Relaxed structures from a DFT study of an O vacancy holding one H in amorphous In-Ga oxide (In:Ga = 1:5)

They can include metastable forms and reference structures, such as a clean host or a free molecule. Learned potentials proposed many of the starting structures, and made any amorphous part.

A periodic cell (Ga60HIn12O107, charge -1), relaxed in HSE06:
180
Lattice="12.9408 0 0 0 12.9408 0 0 0 12.9408" pbc="T T T"
O 9.585 12.349 0.1
Ga 6.138 5.356 0.155
In 12.126 8.197 0.242
O 6.029 8.62 0.246
Ga 10.016 1.217 0.395
O 8.286 1.854 0.401
O 5.776 2.002 0.416
O 2.88 2.21 0.386
Ga 5.072 10.298 0.4
Ga 7.835 8.376 0.568
O 8.566 10.021 0.714
In 2.778 0.207 0.846
O 7.532 4.335 0.834
O 1.062 8.471 0.919
O 6.481 11.561 0.852
Ga 5.654 0.236 1.123
O 0.154 3.304 1.067
O 11.681 0.559 1.188
O 0.021 6.069 1.17
O 10.441 2.739 1.445
Ga 9.383 4.234 1.357
Ga 1.93 3.358 1.469
O 2.776 5.003 1.545
Ga 1.888 6.778 1.499
O 10.543 8.198 1.513
O 11.812 10.86 1.498
O 1.391 11.864 1.489
Ga 7.034 2.596 1.761
O 5.469 5.997 1.791
In 2.207 9.969 1.778
O 8.004 7.112 1.899
Ga 12.079 2.173 2.163
O 10.383 5.497 2.241
In 9.98 10.108 2.227
O 4.372 10.459 2.177
Ga 12.705 12.364 2.32
O 4.254 0.19 2.373
O 6.958 0.823 2.496
Ga 4.311 4.796 2.601
O 3.071 8.07 2.65
O 0.604 1.148 2.82
O 5.293 3.232 2.913
Ga 12.205 5.867 2.91
O 8.337 3.273 3.012
Ga 6.559 6.921 3.006
Ga 9.699 7.196 2.972
O 2.123 3.19 3.32
O 1.223 6.479 3.382
O 9.685 11.873 3.364
Ga 4.383 9.107 3.523
Ga 7.964 12.623 3.54
O 6.091 8.517 3.729
O 9.171 8.914 3.743
O 1.312 9.771 3.723
Ga 4.915 11.954 3.701
O 11.441 7.259 3.895
O 6.712 11.363 3.94
O 11.243 2.197 3.956
O 12.395 11.887 4.112
Ga 9.446 2.278 4.197
O 12.718 4.528 4.151
O 3.564 5.264 4.198
Ga 1.612 1.634 4.315
Ga 1.72 4.813 4.268
Ga 1.84 8.055 4.283
Ga 4.835 2.257 4.449
O 8.774 6.221 4.434
O 6.114 5.88 4.499
In 7.539 4.441 4.607
O 4.099 10.582 4.655
Ga 1.025 11.233 4.842
O 4.879 0.46 4.947
O 8.521 0.861 4.906
In 7.563 9.626 4.879
O 2.041 12.835 4.908
Ga 10.737 11.484 5.003
O 3.522 8.209 5.233
Ga 12.111 3.182 5.277
Ga 11.865 8.235 5.376
O 3.235 2.24 5.492
O 6.235 2.961 5.483
O 9.194 3.58 5.461
In 4.44 6.393 5.633
O 0.735 2.386 5.788
O 0.677 7.701 5.776
O 11.612 10.02 5.827
O 8.977 10.932 5.803
Ga 9.101 6.86 6.105
Ga 3.358 0.338 6.171
O 1.901 4.922 6.162
O 1.758 10.543 6.336
O 7.674 7.995 6.379
Ga 3.704 9.978 6.381
O 10.668 12.836 6.385
Ga 8.733 12.613 6.506
O 10.601 7.758 6.664
O 6.904 12.903 6.686
Ga 6.778 1.806 6.776
O 11.321 3.194 6.931
O 5.865 9.913 6.893
Ga 2.127 3.131 6.987
H 12.286 5.599 6.99
Ga 0.777 6.19 6.95
O 4.002 11.799 7.112
Ga 9.535 3.675 7.275
O 9.284 5.532 7.427
Ga 5.763 11.701 7.507
O 4.367 6.468 7.644
O 8.098 2.672 7.811
In 10.577 9.562 7.803
O 2.646 1.12 7.855
O 3.735 3.513 7.942
Ga 7.074 8.865 7.877
O 3.073 9.056 7.922
Ga 1.43 9.915 7.993
Ga 10.849 12.827 8.232
O 5.778 1.861 8.316
O 8.482 9.941 8.354
O 8.982 12.798 8.437
O 12.793 9.174 8.504
Ga 12.124 3.004 8.636
O 0.977 3.4 8.558
O 1.414 6.789 8.586
Ga 4.519 4.937 8.696
Ga 10.485 5.898 8.845
Ga 3.159 7.421 8.901
O 11.789 1.202 9.039
Ga 4.092 1.896 9.036
O 11.161 11.216 8.97
O 6.346 4.741 9.1
O 10.5 3.856 9.202
O 6.309 11.661 9.228
O 1.383 11.326 9.254
Ga 2.186 0.004 9.387
Ga 6.938 2.949 9.355
O 6.608 7.836 9.357
Ga 8.127 11.46 9.397
In 12.53 7.379 9.678
O 10.497 8.469 9.67
O 3.98 0.124 9.851
O 3.693 5.841 10.032
Ga 7.184 6.156 9.966
O 8.994 5.888 10.115
In 12.637 10.527 10.316
Ga 1.481 3.081 10.411
O 1.218 1.136 10.517
O 3.33 2.811 10.508
O 3.555 8.386 10.469
O 8.23 2.828 10.678
O 5.781 2.351 10.829
O 12.506 3.146 10.833
Ga 12.294 1.107 10.889
Ga 9.993 3.227 10.915
Ga 5.311 12.22 10.878
O 8.541 10.669 11.006
In 5.514 8.431 11.117
O 0.653 8.72 11.107
Ga 9.692 9.256 11.082
O 5.481 10.477 11.471
O 12.336 12.276 11.521
O 7.069 12.859 11.467
O 10.611 1.629 11.604
O 6.451 6.431 11.64
O 1.572 4.531 11.652
Ga 9.869 6.293 11.691
O 11.7 6.639 11.73
Ga 3.175 5.434 11.752
Ga 7.206 1.723 11.868
Ga 2.343 8.591 11.912
O 11.23 9.87 11.968
Ga 4.381 2.626 12.111
O 8.926 7.825 12.059
O 10.158 4.546 12.338
O 4.607 4.465 12.492
In 12.557 4.693 12.498
Ga 7.947 11.528 12.619
O 4.401 12.796 12.567
O 2.741 6.933 12.698
Ga 11.263 11.601 12.845
O 3.191 9.923 12.852

A periodic cell (Ga60HIn12O107, charge +1), relaxed in r2SCAN:
180
Lattice="12.9408 0 0 0 12.9408 0 0 0 12.9408" pbc="T T T"
O 9.571 12.339 0.106
Ga 6.123 5.351 0.163
In 12.121 8.21 0.224
O 6.011 8.619 0.296
Ga 10.007 1.203 0.407
O 8.279 1.848 0.383
O 5.776 2.017 0.391
O 2.862 2.223 0.353
Ga 5.08 10.32 0.407
Ga 7.831 8.389 0.558
O 8.529 10.038 0.745
In 2.736 0.214 0.817
O 7.524 4.345 0.852
O 1.086 8.479 0.874
O 6.469 11.604 0.859
Ga 5.617 0.267 1.124
O 0.152 3.327 1.069
O 0.004 6.103 1.115
O 11.678 0.549 1.184
O 10.453 2.733 1.44
Ga 9.38 4.219 1.361
Ga 1.935 3.363 1.456
O 2.773 5.016 1.546
Ga 1.89 6.769 1.454
O 10.511 8.199 1.476
O 11.806 10.831 1.482
O 1.37 11.848 1.49
Ga 7.03 2.602 1.737
O 5.438 6.012 1.79
In 2.203 9.978 1.788
O 8.012 7.111 1.878
Ga 12.092 2.167 2.154
O 10.39 5.5 2.218
In 9.963 10.117 2.236
O 4.39 10.49 2.188
Ga 12.689 12.354 2.308
O 4.21 0.223 2.371
O 6.91 0.85 2.517
Ga 4.292 4.811 2.636
O 3.094 8.087 2.643
O 0.626 1.137 2.791
O 5.295 3.254 2.911
Ga 12.199 5.845 2.856
Ga 9.696 7.196 2.936
O 8.367 3.234 2.982
Ga 6.565 6.917 2.973
O 2.129 3.196 3.312
O 1.214 6.483 3.347
O 9.662 11.894 3.378
Ga 4.413 9.125 3.502
Ga 7.928 12.641 3.536
O 1.212 9.714 3.724
Ga 4.89 11.955 3.679
O 11.465 7.268 3.846
O 6.085 8.475 3.791
O 9.198 8.898 3.783
O 6.699 11.354 3.936
O 11.268 2.146 3.962
O 12.7 4.521 4.116
O 12.382 11.874 4.11
Ga 9.468 2.233 4.176
Ga 1.693 4.81 4.24
Ga 1.883 8.034 4.22
Ga 1.622 1.62 4.293
O 3.536 5.287 4.252
Ga 4.823 2.236 4.419
O 8.779 6.179 4.381
O 6.146 5.854 4.465
In 7.528 4.368 4.556
O 4.064 10.576 4.641
Ga 1.034 11.233 4.817
O 4.89 0.442 4.949
O 8.495 0.861 4.927
In 7.559 9.644 4.897
O 2.058 12.808 4.875
Ga 10.726 11.524 4.994
Ga 11.941 8.32 5.218
Ga 12.117 3.173 5.265
O 3.488 8.202 5.258
O 9.236 3.569 5.421
O 3.221 2.22 5.471
O 6.224 2.942 5.463
In 4.553 6.454 5.6
O 0.716 2.331 5.782
O 0.675 7.659 5.782
O 11.564 9.996 5.831
O 9.021 10.903 5.862
Ga 9.005 6.769 6.059
Ga 3.362 0.32 6.157
O 1.703 4.864 6.169
O 1.727 10.505 6.314
O 7.733 8.012 6.409
Ga 3.67 9.962 6.364
O 10.665 12.857 6.399
Ga 8.727 12.605 6.53
O 10.671 7.651 6.576
Ga 6.778 1.763 6.729
O 6.896 12.854 6.671
O 11.381 3.392 6.944
O 5.877 9.884 6.855
Ga 2.094 3.022 7.017
Ga 1.246 6.389 6.966
O 3.97 11.769 7.112
Ga 9.529 3.646 7.232
H 11.118 7.038 7.2
O 9.239 5.517 7.414
Ga 5.74 11.673 7.491
O 4.228 6.44 7.603
O 2.616 1.127 7.829
O 8.107 2.638 7.777
In 10.534 9.668 7.776
O 3.715 3.501 7.914
Ga 7.075 8.88 7.904
O 3.035 9.03 7.914
Ga 1.41 9.936 7.995
O 5.777 1.836 8.27
Ga 10.831 12.864 8.257
O 8.468 9.972 8.391
O 12.76 9.165 8.453
O 8.963 12.819 8.459
O 0.979 3.418 8.568
Ga 12.123 3.038 8.667
Ga 4.487 4.923 8.679
O 1.435 6.788 8.691
Ga 10.411 5.785 8.9
O 11.79 1.234 9.037
Ga 4.113 1.896 9.041
Ga 3.229 7.471 8.981
O 11.162 11.249 8.994
O 6.327 4.727 9.058
O 10.457 3.839 9.224
O 1.372 11.34 9.241
O 6.261 11.62 9.219
Ga 6.928 2.927 9.315
O 6.565 7.814 9.339
Ga 2.168 0.025 9.38
Ga 8.08 11.513 9.447
O 10.461 8.423 9.569
In 12.493 7.423 9.691
O 3.963 0.126 9.823
O 3.762 5.889 10.045
Ga 7.142 6.132 9.96
O 8.967 5.875 10.134
In 12.65 10.557 10.329
Ga 1.485 3.095 10.418
O 1.213 1.149 10.531
O 3.331 2.845 10.486
O 3.569 8.467 10.503
O 8.191 2.853 10.676
O 5.752 2.299 10.778
O 12.494 3.169 10.822
Ga 12.289 1.117 10.901
Ga 9.952 3.211 10.946
Ga 5.29 12.222 10.866
Ga 9.68 9.241 11.005
O 8.531 10.653 11.012
O 0.654 8.731 11.092
In 5.537 8.434 11.153
O 7.093 12.843 11.404
O 5.52 10.491 11.494
O 12.337 12.286 11.538
O 10.599 1.619 11.606
O 1.575 4.564 11.634
O 11.666 6.645 11.645
Ga 3.194 5.438 11.75
Ga 9.821 6.29 11.733
O 6.462 6.434 11.652
Ga 7.189 1.708 11.846
Ga 2.339 8.62 11.945
O 11.21 9.854 11.917
O 8.905 7.846 12.029
Ga 4.372 2.61 12.09
O 10.142 4.547 12.355
O 4.612 4.452 12.477
In 12.543 4.689 12.475
O 4.389 12.842 12.536
Ga 7.929 11.527 12.62
O 2.782 6.95 12.69
Ga 11.24 11.582 12.832
O 3.197 9.97 12.864

A periodic cell (Ga60HIn12O107, charge +1), relaxed in HSE06:
180
Lattice="12.9408 0 0 0 12.9408 0 0 0 12.9408" pbc="T T T"
O 9.579 12.347 0.085
Ga 6.124 5.356 0.164
In 12.117 8.202 0.228
O 6.019 8.635 0.266
Ga 10.008 1.206 0.401
O 8.28 1.854 0.375
O 5.766 1.994 0.398
O 2.874 2.206 0.375
Ga 5.065 10.336 0.381
Ga 7.829 8.395 0.55
O 8.562 10.03 0.714
In 2.769 0.202 0.846
O 7.52 4.339 0.846
O 6.49 11.577 0.846
O 1.065 8.466 0.89
Ga 5.64 0.237 1.126
O 0.154 3.311 1.07
O 12.938 6.079 1.125
O 11.668 0.547 1.197
O 10.442 2.731 1.443
Ga 9.374 4.218 1.358
Ga 1.933 3.351 1.464
Ga 1.871 6.759 1.453
O 10.527 8.195 1.485
O 11.803 10.842 1.484
O 1.386 11.861 1.514
O 2.765 5.007 1.561
Ga 7.035 2.586 1.73
O 5.446 6 1.798
In 2.193 9.972 1.767
O 7.999 7.125 1.876
Ga 12.081 2.164 2.156
O 10.375 5.501 2.219
In 9.968 10.107 2.222
O 4.373 10.492 2.161
Ga 12.688 12.352 2.319
O 4.241 0.214 2.38
O 6.941 0.832 2.494
Ga 4.288 4.81 2.64
O 3.092 8.094 2.639
O 0.595 1.135 2.823
O 5.281 3.251 2.931
Ga 12.183 5.846 2.86
Ga 9.684 7.195 2.934
O 8.348 3.24 2.985
Ga 6.56 6.922 2.977
O 2.108 3.194 3.322
O 1.216 6.49 3.347
O 9.665 11.869 3.362
Ga 4.412 9.141 3.473
Ga 7.942 12.626 3.532
O 1.24 9.729 3.718
Ga 4.896 11.965 3.697
O 11.451 7.266 3.848
O 6.074 8.481 3.782
O 9.181 8.899 3.757
O 6.694 11.359 3.933
O 11.251 2.187 3.962
O 12.696 4.542 4.129
O 12.378 11.844 4.115
Ga 9.454 2.251 4.177
Ga 1.69 4.817 4.237
Ga 1.886 8.044 4.207
Ga 1.603 1.625 4.311
O 3.534 5.286 4.254
Ga 4.812 2.247 4.442
O 8.767 6.175 4.383
In 7.504 4.369 4.55
O 6.143 5.867 4.475
O 4.07 10.572 4.633
Ga 1.043 11.236 4.813
O 8.515 0.852 4.905
In 7.558 9.644 4.879
O 2.045 12.819 4.894
O 4.872 0.453 4.959
Ga 10.71 11.51 4.99
Ga 11.925 8.307 5.226
Ga 12.114 3.189 5.267
O 3.477 8.201 5.259
O 9.192 3.569 5.429
O 3.208 2.225 5.484
O 6.217 2.946 5.477
In 4.54 6.464 5.589
O 0.706 2.347 5.793
O 0.664 7.663 5.768
O 11.514 9.972 5.84
O 8.979 10.931 5.816
Ga 9.002 6.766 6.057
Ga 3.355 0.322 6.167
O 1.699 4.875 6.167
O 1.724 10.508 6.316
O 7.739 8.016 6.395
Ga 3.661 9.965 6.354
O 10.662 12.839 6.391
Ga 8.72 12.615 6.513
O 10.674 7.631 6.583
O 6.893 12.89 6.684
Ga 6.768 1.791 6.763
O 11.364 3.396 6.941
O 5.901 9.893 6.859
Ga 2.092 3.035 7.018
Ga 1.235 6.401 6.951
O 3.983 11.764 7.1
Ga 9.518 3.657 7.229
H 11.117 7.012 7.192
O 9.252 5.523 7.417
Ga 5.751 11.675 7.483
O 4.244 6.439 7.591
O 2.633 1.118 7.843
O 8.102 2.658 7.795
In 10.578 9.652 7.808
O 3.701 3.505 7.932
Ga 7.097 8.883 7.891
O 3.04 9.034 7.911
Ga 1.421 9.942 8.001
Ga 10.837 12.854 8.241
O 5.772 1.872 8.3
O 8.505 9.957 8.369
O 8.975 12.8 8.441
O 12.774 9.167 8.458
O 0.969 3.408 8.566
Ga 12.116 3.032 8.66
Ga 4.496 4.928 8.669
O 1.433 6.8 8.669
Ga 10.417 5.781 8.907
O 11.77 1.236 9.033
Ga 3.228 7.463 8.963
O 11.195 11.253 8.987
Ga 4.104 1.901 9.052
O 6.33 4.746 9.068
O 10.468 3.848 9.232
O 6.285 11.628 9.208
Ga 6.928 2.952 9.338
O 6.591 7.829 9.339
O 1.386 11.335 9.251
Ga 2.181 0.019 9.391
Ga 8.099 11.489 9.417
O 10.486 8.439 9.597
In 12.499 7.43 9.694
O 3.973 0.132 9.847
O 3.738 5.872 10.027
Ga 7.153 6.147 9.965
O 8.975 5.884 10.137
In 12.664 10.564 10.338
Ga 1.48 3.086 10.412
O 1.205 1.146 10.511
O 3.324 2.828 10.504
O 3.583 8.431 10.497
O 8.203 2.84 10.675
O 5.759 2.338 10.807
O 12.498 3.163 10.824
Ga 12.286 1.116 10.89
Ga 9.958 3.213 10.948
Ga 5.301 12.214 10.866
Ga 9.695 9.248 11.033
O 8.544 10.658 10.996
In 5.544 8.438 11.139
O 0.664 8.738 11.077
O 7.076 12.847 11.42
O 5.503 10.48 11.467
O 12.34 12.289 11.536
O 10.611 1.63 11.612
O 1.572 4.549 11.633
O 6.459 6.435 11.649
Ga 3.182 5.436 11.735
Ga 9.841 6.292 11.728
O 11.684 6.644 11.655
Ga 7.188 1.708 11.848
Ga 2.344 8.604 11.923
O 11.231 9.859 11.928
O 8.921 7.842 12.036
Ga 4.374 2.635 12.106
O 10.15 4.552 12.35
O 4.601 4.47 12.484
In 12.556 4.675 12.479
Ga 7.943 11.527 12.608
O 4.394 12.752 12.577
O 2.743 6.934 12.681
Ga 11.25 11.593 12.836
O 3.182 9.944 12.852

A periodic cell (Ga60HIn12O107, charge +1), relaxed in r2SCAN:
180
Lattice="12.9408 0 0 0 12.9408 0 0 0 12.9408" pbc="T T T"
O 9.575 12.28 0.096
Ga 6.158 5.334 0.17
In 12.154 8.187 0.19
O 6.039 8.583 0.283
O 8.287 1.778 0.417
O 5.783 1.986 0.406
O 2.878 2.221 0.375
Ga 5.112 10.29 0.417
Ga 10.013 1.133 0.48
Ga 7.863 8.323 0.508
O 8.559 9.976 0.68
In 2.745 0.217 0.84
O 7.544 4.295 0.855
O 1.102 8.462 0.897
O 6.505 11.578 0.881
Ga 5.628 0.231 1.148
O 0.159 3.298 1.06
O 0.01 6.09 1.141
O 11.663 0.546 1.239
Ga 9.388 4.213 1.396
O 11.805 10.797 1.383
O 1.374 11.824 1.436
O 10.45 2.719 1.464
Ga 1.937 3.353 1.484
Ga 1.906 6.764 1.477
O 10.561 8.184 1.472
O 2.781 5.005 1.57
Ga 7.036 2.583 1.761
O 5.487 5.991 1.801
O 8.042 7.072 1.838
In 2.235 9.966 1.782
Ga 12.098 2.16 2.184
O 10.405 5.484 2.244
In 9.973 10.106 2.197
O 4.417 10.46 2.194
Ga 12.7 12.317 2.253
O 4.215 0.194 2.385
O 6.899 0.839 2.543
Ga 4.318 4.817 2.648
O 3.098 8.055 2.651
O 0.646 1.118 2.781
O 5.289 3.234 2.919
Ga 12.207 5.863 2.901
Ga 9.713 7.191 2.912
O 8.366 3.227 3.015
Ga 6.634 6.883 3.001
O 2.096 3.187 3.337
O 1.201 6.487 3.373
O 9.66 11.872 3.367
Ga 4.417 9.087 3.508
Ga 7.941 12.647 3.542
O 9.188 8.901 3.739
O 1.264 9.734 3.704
Ga 4.89 11.938 3.701
O 6.103 8.455 3.766
O 11.416 7.235 3.923
O 11.285 2.174 4.01
O 6.712 11.363 3.963
O 12.396 11.859 4.052
Ga 9.485 2.259 4.216
O 12.698 4.538 4.168
Ga 1.858 8.046 4.239
Ga 1.582 1.614 4.318
Ga 1.692 4.805 4.258
O 3.53 5.265 4.257
O 8.674 6.233 4.326
Ga 4.814 2.225 4.433
O 6.105 5.813 4.459
In 7.513 4.36 4.586
O 4.082 10.549 4.645
In 7.562 9.64 4.847
Ga 1.023 11.21 4.826
O 8.519 0.862 4.932
O 2.019 12.808 4.912
O 4.869 0.432 4.957
Ga 10.764 11.531 4.956
Ga 12.109 3.211 5.335
O 3.474 8.18 5.266
O 9.252 3.618 5.447
Ga 11.837 8.239 5.371
O 3.209 2.22 5.489
O 6.22 2.922 5.477
In 4.533 6.431 5.612
O 0.699 2.337 5.821
O 0.642 7.658 5.808
O 11.606 10.014 5.793
O 9.056 10.88 5.871
Ga 8.985 6.867 5.985
Ga 3.338 0.332 6.169
O 1.73 4.861 6.186
O 1.739 10.463 6.306
O 7.643 8.056 6.368
Ga 3.705 9.954 6.38
O 10.67 12.85 6.381
Ga 8.733 12.606 6.525
O 10.524 7.747 6.677
O 6.9 12.853 6.667
Ga 6.79 1.772 6.758
O 5.748 9.89 6.897
Ga 2.103 3.027 7.043
O 11.37 3.48 7.027
Ga 1.208 6.378 6.962
O 3.938 11.796 7.123
Ga 9.512 3.78 7.267
O 9.235 5.648 7.396
Ga 5.709 11.701 7.495
O 4.377 6.455 7.633
In 10.289 9.783 7.576
O 8.105 2.701 7.78
O 2.612 1.154 7.857
O 3.739 3.507 7.942
Ga 6.982 8.885 7.887
O 3.068 9.029 7.928
Ga 1.44 9.926 7.998
Ga 10.834 12.865 8.244
O 5.792 1.816 8.299
O 8.279 10.102 8.313
Ga 10.483 6.703 8.462
O 12.836 9.121 8.542
O 8.961 12.848 8.453
O 0.976 3.435 8.583
Ga 12.103 3.103 8.738
Ga 4.546 4.917 8.699
O 1.587 6.71 8.672
O 11.135 11.197 8.882
O 11.738 1.269 9.045
Ga 3.328 7.467 8.962
Ga 4.125 1.899 9.077
O 6.378 4.703 9.095
O 1.358 11.36 9.217
O 6.195 11.71 9.23
Ga 6.949 2.9 9.348
O 10.282 3.776 9.311
O 10.165 8.412 9.32
Ga 2.15 0.039 9.384
O 6.615 7.799 9.353
H 9.826 4.676 9.505
Ga 8.009 11.59 9.462
In 12.741 7.315 9.699
O 3.923 0.144 9.877
O 9.084 5.865 9.992
Ga 7.226 6.115 9.952
O 3.836 5.886 10.07
In 12.628 10.498 10.237
Ga 1.478 3.103 10.417
O 1.185 1.164 10.549
O 3.322 2.85 10.514
O 3.609 8.454 10.505
O 8.181 2.806 10.743
O 5.739 2.267 10.796
O 12.438 3.211 10.768
Ga 12.281 1.067 10.882
Ga 9.61 9.185 10.898
Ga 5.26 12.207 10.887
O 8.533 10.647 10.963
Ga 9.943 3.101 11.077
O 0.689 8.686 11.14
In 5.57 8.404 11.157
O 7.106 12.811 11.397
O 5.568 10.474 11.502
O 12.301 12.217 11.465
O 1.565 4.577 11.618
Ga 9.885 6.239 11.624
O 11.712 6.62 11.615
O 10.648 1.547 11.683
Ga 3.212 5.42 11.75
O 6.546 6.396 11.654
O 11.176 9.762 11.775
Ga 7.17 1.664 11.887
O 8.938 7.783 11.962
Ga 2.384 8.593 11.954
Ga 4.377 2.613 12.11
O 10.15 4.528 12.355
O 4.631 4.446 12.497
In 12.549 4.688 12.497
Ga 7.925 11.478 12.598
O 4.404 12.79 12.571
O 2.801 6.924 12.702
Ga 11.194 11.472 12.72
O 3.24 9.938 12.867

A periodic cell (Ga60HIn12O107, charge +1), relaxed in HSE06:
180
Lattice="12.9408 0 0 0 12.9408 0 0 0 12.9408" pbc="T T T"
O 9.587 12.29 0.069
Ga 6.167 5.345 0.191
In 12.168 8.179 0.169
O 6.048 8.599 0.245
O 8.297 1.779 0.406
O 5.785 1.97 0.419
O 2.891 2.209 0.401
Ga 5.101 10.297 0.394
Ga 10.023 1.139 0.47
Ga 7.861 8.333 0.495
O 8.587 9.973 0.661
O 7.553 4.287 0.848
In 2.78 0.208 0.861
O 1.093 8.455 0.913
O 6.518 11.554 0.863
Ga 5.653 0.208 1.148
O 0.162 3.295 1.065
O 0.012 6.074 1.145
O 11.655 0.555 1.255
Ga 9.391 4.22 1.385
O 11.807 10.819 1.367
O 10.441 2.725 1.466
Ga 1.939 3.349 1.494
Ga 1.898 6.758 1.483
O 10.603 8.189 1.47
O 1.398 11.838 1.464
O 2.786 4.999 1.591
Ga 7.058 2.565 1.75
O 5.535 5.969 1.849
O 8.048 7.09 1.825
In 2.234 9.96 1.773
Ga 12.09 2.167 2.188
O 10.4 5.487 2.243
In 9.994 10.1 2.175
O 4.415 10.447 2.176
Ga 12.705 12.324 2.253
O 4.248 0.171 2.388
O 6.936 0.819 2.52
Ga 4.325 4.818 2.662
O 3.102 8.055 2.654
O 0.618 1.124 2.808
Ga 12.203 5.866 2.901
Ga 9.72 7.197 2.887
O 5.286 3.232 2.954
O 8.349 3.227 3.024
Ga 6.695 6.866 3.057
O 2.081 3.184 3.347
O 1.203 6.491 3.375
O 9.663 11.84 3.366
Ga 4.436 9.081 3.483
Ga 7.959 12.636 3.537
O 9.198 8.905 3.707
O 1.291 9.74 3.7
Ga 4.899 11.929 3.716
O 6.119 8.451 3.761
O 11.4 7.222 3.929
O 11.269 2.214 4.015
O 6.722 11.365 3.968
O 12.401 11.834 4.046
Ga 9.473 2.277 4.225
O 12.699 4.553 4.175
Ga 1.867 8.052 4.233
Ga 1.565 1.617 4.332
Ga 1.691 4.808 4.257
O 3.526 5.262 4.263
O 8.617 6.255 4.295
Ga 4.802 2.22 4.454
O 6.101 5.817 4.517
In 7.464 4.332 4.584
O 4.104 10.526 4.64
In 7.587 9.638 4.813
Ga 1.035 11.208 4.82
O 8.541 0.85 4.917
O 2.005 12.816 4.925
O 4.848 0.427 4.96
Ga 10.767 11.523 4.951
Ga 12.11 3.227 5.338
O 3.466 8.166 5.274
Ga 11.822 8.23 5.371
O 3.199 2.216 5.501
O 6.208 2.9 5.5
O 9.205 3.631 5.452
In 4.506 6.424 5.622
O 0.692 2.35 5.83
O 0.625 7.654 5.797
O 11.575 9.999 5.79
O 9.043 10.881 5.864
Ga 8.963 6.865 5.965
Ga 3.326 0.329 6.175
O 1.725 4.869 6.186
O 1.743 10.462 6.304
O 7.648 8.081 6.353
Ga 3.712 9.945 6.379
O 10.667 12.836 6.369
Ga 8.728 12.606 6.511
O 10.501 7.745 6.665
O 6.898 12.871 6.679
Ga 6.782 1.781 6.801
O 5.727 9.889 6.929
Ga 2.103 3.032 7.047
O 11.353 3.487 7.023
Ga 1.195 6.384 6.951
O 3.941 11.794 7.114
Ga 9.498 3.795 7.263
O 9.232 5.661 7.383
Ga 5.707 11.701 7.496
O 4.367 6.446 7.637
In 10.265 9.788 7.561
O 8.098 2.72 7.797
O 2.62 1.149 7.869
Ga 6.975 8.883 7.878
O 3.067 9.025 7.93
O 3.729 3.507 7.958
Ga 1.455 9.938 8
Ga 10.838 12.858 8.226
O 5.789 1.84 8.335
O 8.268 10.101 8.302
Ga 10.473 6.723 8.449
O 8.97 12.833 8.435
O 0.97 3.427 8.58
O 12.862 9.128 8.558
Ga 12.098 3.102 8.731
Ga 4.544 4.917 8.706
O 1.57 6.714 8.659
O 11.148 11.189 8.848
O 11.723 1.271 9.035
Ga 3.313 7.456 8.957
Ga 4.114 1.903 9.089
O 6.372 4.718 9.113
O 1.363 11.364 9.222
O 6.203 11.744 9.226
O 10.286 3.789 9.313
O 10.152 8.427 9.305
Ga 2.154 0.04 9.394
Ga 6.947 2.924 9.371
O 6.617 7.804 9.353
Ga 8.01 11.585 9.445
H 9.845 4.686 9.497
In 12.738 7.325 9.69
O 3.922 0.152 9.898
O 9.082 5.875 9.989
Ga 7.228 6.128 9.966
O 3.806 5.868 10.067
In 12.626 10.501 10.221
Ga 1.475 3.102 10.413
O 1.175 1.169 10.536
O 3.318 2.841 10.532
O 3.608 8.422 10.507
O 8.195 2.785 10.738
O 5.747 2.301 10.827
O 12.439 3.22 10.756
Ga 12.277 1.067 10.865
Ga 9.613 9.189 10.893
O 8.535 10.652 10.949
Ga 5.263 12.207 10.89
Ga 9.948 3.11 11.075
In 5.566 8.411 11.14
O 0.682 8.678 11.148
O 12.293 12.216 11.44
O 7.093 12.813 11.411
O 5.538 10.468 11.475
O 1.566 4.558 11.628
Ga 9.899 6.244 11.61
O 11.725 6.614 11.615
O 10.667 1.568 11.686
O 6.543 6.399 11.663
Ga 3.206 5.416 11.753
O 11.183 9.765 11.757
Ga 7.172 1.662 11.888
Ga 2.38 8.579 11.949
O 8.953 7.785 11.958
Ga 4.382 2.634 12.13
O 10.155 4.537 12.346
O 4.63 4.463 12.517
In 12.562 4.681 12.499
Ga 7.941 11.48 12.59
O 4.411 12.743 12.596
O 2.775 6.911 12.704
Ga 11.198 11.471 12.701
O 3.227 9.92 12.863
